Relaxed structures: Fm-3m AgBr(100) on P4/nmm LaOBr(001)

1 cell of AgBr(100) on 1 of LaOBr(001), with [01-1] along [100]; the film is strained by +2.1% and +2.1% in the plane and −1.7% along its normal. The learned potential PET-MAD placed the film on the substrate, for up to three pairs of terminations. DFT then relaxed up to 6 Å on each side of the interface, with the rest of the substrate held and the rest of the film rigid, and the same atoms of each slab alone.

The interface (8 Ag, 14 Br, 6 La and 6 O atoms), relaxed in r2SCAN+rVV10:
34
Lattice="4.1433 0 0 0 4.1433 0 0 0 56" pbc="T T F"
Br 2.07 0.003 6.592
La 0.003 2.072 8.181
O 0.007 0.002 9.377
O 2.076 2.072 9.375
La 2.073 0.003 10.578
Br 0 2.072 12.07
Br 2.072 0 14.095
La 0 2.072 15.588
O 0 0 16.783
O 2.072 2.072 16.783
La 2.072 0 17.977
Br 0 2.072 19.471
Br 2.072 0 21.496
La 0.004 2.073 22.985
O 0.004 0.002 24.185
O 2.076 2.073 24.185
La 2.076 0.002 25.376
Br 0.008 2.073 26.872
Br 2.068 0.029 29.467
Ag 4.099 2.158 29.676
Ag 2.221 3.979 32.294
Br 0.141 1.916 32.399
Ag 0.141 1.92 35.176
Br 2.213 3.992 35.176
Br 0.141 1.92 37.997
Ag 2.213 3.992 37.997
Ag 0.141 1.92 40.818
Br 2.213 3.992 40.818
Br 0.141 1.92 43.639
Ag 2.213 3.992 43.639
Br 2.219 4.003 46.407
Ag 0.153 1.933 46.579
Ag 2.215 4.004 49.156
Br 0.138 1.933 49.401

The strained slab of Fm-3m AgBr(100) alone (8 Ag and 8 Br atoms), relaxed in r2SCAN+rVV10:
16
Lattice="4.1433 0 0 0 4.1433 0 0 0 33.6" pbc="T T F"
Br 1.713 4.103 6.829
Ag 3.552 2.069 7.186
Ag 2.281 3.972 9.624
Br 0.194 1.911 9.803
Ag 0.149 1.917 12.569
Br 2.221 3.989 12.569
Br 0.149 1.917 15.389
Ag 2.221 3.989 15.389
Ag 0.149 1.917 18.21
Br 2.221 3.989 18.21
Br 0.149 1.917 21.031
Ag 2.221 3.989 21.031
Br 2.227 4 23.8
Ag 0.161 1.929 23.972
Ag 2.223 4.001 26.548
Br 0.147 1.93 26.793
